Relaxed structures from a DFT study of Al on Ga's site at the intrinsic stacking fault on (111) in GaSb (F-43m)

They can include metastable forms and reference structures, such as a clean host or a free molecule. Learned potentials proposed many of the starting structures, and made any amorphous part.

A guest at one site (AlGa95Sb96), relaxed in r2SCAN:
192
Lattice="13.009 -7.5107 0 0 15.0215 0 0 0 28.3559" pbc="T T T"
Sb 6.504 -3.755 2.638
Sb 10.841 -3.755 2.638
Sb 4.336 0 2.638
Sb 8.672 0 2.638
Sb 2.168 3.755 2.638
Sb 6.505 3.756 2.638
Sb 10.841 3.756 2.638
Sb 0 7.511 2.638
Sb 4.336 7.511 2.639
Sb 8.673 7.511 2.638
Sb 2.168 11.266 2.638
Sb 0 0 2.651
Ga 8.673 -5.007 3.523
Ga 2.17 -1.252 3.528
Ga 6.504 -1.251 3.523
Ga 10.841 -1.252 3.523
Ga 0 2.506 3.528
Ga 4.337 2.504 3.523
Ga 8.673 2.504 3.523
Ga 2.169 6.259 3.523
Ga 6.505 6.26 3.523
Ga 10.839 6.258 3.528
Ga 0 10.014 3.523
Ga 4.336 10.015 3.523
Sb 8.672 -5.007 6.178
Sb 2.17 -1.252 6.182
Sb 6.504 -1.251 6.178
Sb 10.841 -1.251 6.178
Sb 0 2.506 6.181
Sb 4.336 2.504 6.178
Sb 8.672 2.504 6.178
Sb 2.168 6.26 6.178
Sb 6.504 6.259 6.178
Sb 10.839 6.258 6.182
Sb 0 10.015 6.178
Sb 4.336 10.015 6.178
Ga 10.841 -6.258 7.062
Ga 4.338 -2.504 7.064
Ga 8.673 -2.503 7.062
Ga 2.169 1.253 7.063
Ga 6.505 1.252 7.062
Ga 10.841 1.253 7.062
Ga 0 5.01 7.064
Ga 4.336 5.008 7.062
Ga 8.671 5.007 7.064
Ga 2.168 8.763 7.062
Ga 6.505 8.763 7.062
Ga 0 12.518 7.063
Sb 10.84 -6.259 9.716
Sb 4.337 -2.504 9.717
Sb 8.672 -2.503 9.716
Sb 2.168 1.252 9.716
Sb 6.504 1.252 9.716
Sb 10.84 1.252 9.716
Sb 0 5.008 9.717
Sb 4.336 5.008 9.716
Sb 8.671 5.007 9.717
Sb 2.168 8.763 9.716
Sb 6.504 8.763 9.716
Sb -0.001 12.518 9.716
Ga 6.505 -3.755 10.605
Ga 10.841 -3.755 10.604
Ga 0 0.001 10.604
Ga 4.336 0.001 10.604
Ga 8.673 0.001 10.604
Ga 2.168 3.756 10.604
Ga 6.504 3.756 10.605
Ga 10.841 3.756 10.604
Ga 0 7.512 10.605
Ga 4.336 7.512 10.604
Ga 8.673 7.511 10.604
Ga 2.168 11.267 10.605
Sb 6.504 -3.755 13.275
Sb 10.84 -3.755 13.274
Sb -0.001 0 13.274
Sb 4.335 0 13.274
Sb 8.672 0 13.274
Sb 2.167 3.756 13.274
Sb 6.503 3.755 13.275
Sb 10.84 3.756 13.274
Sb -0.001 7.511 13.274
Sb 4.335 7.511 13.274
Sb 8.672 7.511 13.274
Sb 2.167 11.266 13.274
Ga 10.839 -6.259 14.166
Ga 4.335 -2.504 14.166
Ga 8.671 -2.504 14.167
Ga 13.007 -2.504 14.166
Ga 2.166 1.252 14.167
Ga 6.503 1.252 14.167
Ga 10.839 1.252 14.167
Ga 4.335 5.007 14.167
Ga 8.671 5.007 14.166
Ga 13.007 5.007 14.167
Ga 2.167 8.762 14.167
Ga 6.503 8.762 14.167
Sb 10.841 -6.258 16.835
Sb 4.337 -2.502 16.835
Sb 8.673 -2.503 16.835
Sb 2.169 1.253 16.835
Sb 6.505 1.253 16.835
Sb 10.841 1.253 16.835
Sb 0.001 5.008 16.834
Sb 4.337 5.008 16.835
Sb 8.673 5.008 16.834
Sb 2.169 8.764 16.835
Sb 6.505 8.764 16.835
Sb 0.001 12.519 16.835
Ga 6.505 -3.754 17.723
Ga 10.842 -3.754 17.723
Ga 0.001 0.001 17.723
Ga 4.337 0.001 17.723
Ga 8.674 0.001 17.723
Ga 2.169 3.757 17.723
Ga 6.506 3.757 17.723
Ga 10.842 3.757 17.723
Ga 0.001 7.512 17.722
Ga 4.337 7.512 17.723
Ga 8.674 7.512 17.723
Ga 2.169 11.268 17.723
Sb 6.503 -3.754 20.375
Sb 10.841 -3.755 20.375
Sb 0 0 20.376
Sb 4.336 0.001 20.376
Sb 8.672 0 20.376
Sb 2.168 3.756 20.376
Sb 6.505 3.756 20.375
Sb 10.841 3.756 20.376
Sb 0 7.51 20.375
Sb 4.336 7.511 20.376
Sb 8.673 7.511 20.376
Sb 2.168 11.267 20.376
Ga 8.672 -5.006 21.257
Ga 2.168 -1.251 21.26
Ga 6.505 -1.251 21.26
Ga 10.841 -1.251 21.259
Ga 0 2.504 21.26
Ga 4.338 2.505 21.257
Ga 8.673 2.504 21.259
Ga 2.169 6.259 21.259
Ga 6.505 6.26 21.259
Ga 10.841 6.26 21.26
Ga 0 10.014 21.257
Ga 4.336 10.015 21.26
Sb 8.67 -5.006 23.912
Sb 2.168 -1.252 23.915
Sb 6.504 -1.251 23.915
Sb 10.841 -1.252 23.914
Sb 0 2.504 23.915
Sb 4.338 2.505 23.912
Sb 8.673 2.504 23.915
Sb 2.168 6.259 23.915
Sb 6.505 6.26 23.915
Sb 10.841 6.259 23.915
Sb 0 10.012 23.912
Sb 4.336 10.015 23.915
Ga 10.837 -6.256 24.795
Ga 4.337 -2.503 24.8
Ga 8.673 -2.503 24.799
Ga 2.172 1.254 24.796
Ga 6.505 1.253 24.799
Ga 10.841 1.252 24.799
Ga 0.001 5.008 24.799
Ga 4.337 5.008 24.799
Ga 8.673 5.008 24.799
Ga 2.169 8.763 24.799
Ga 6.505 8.763 24.799
Ga 0.001 12.514 24.796
Sb 10.831 -6.253 27.45
Sb 4.336 -2.503 27.455
Sb 8.67 -2.501 27.454
Sb 10.84 1.249 27.454
Sb 2.179 1.258 27.45
Sb 6.507 1.253 27.454
Sb 0 5.007 27.454
Sb 4.339 5.01 27.454
Sb 8.673 5.008 27.454
Sb 2.169 8.76 27.454
Sb 6.502 8.764 27.455
Sb 0 12.506 27.45
Ga 6.504 -3.754 28.339
Ga 10.837 -3.751 28.338
Al 0.001 0 28.339
Ga 4.342 0.002 28.339
Ga 8.673 0.001 28.339
Ga 2.172 3.76 28.338
Ga 6.505 3.756 28.339
Ga 10.839 3.751 28.338
Ga 0 7.51 28.339
Ga 4.337 7.511 28.339
Ga 8.668 7.512 28.338
Ga 2.17 11.261 28.339
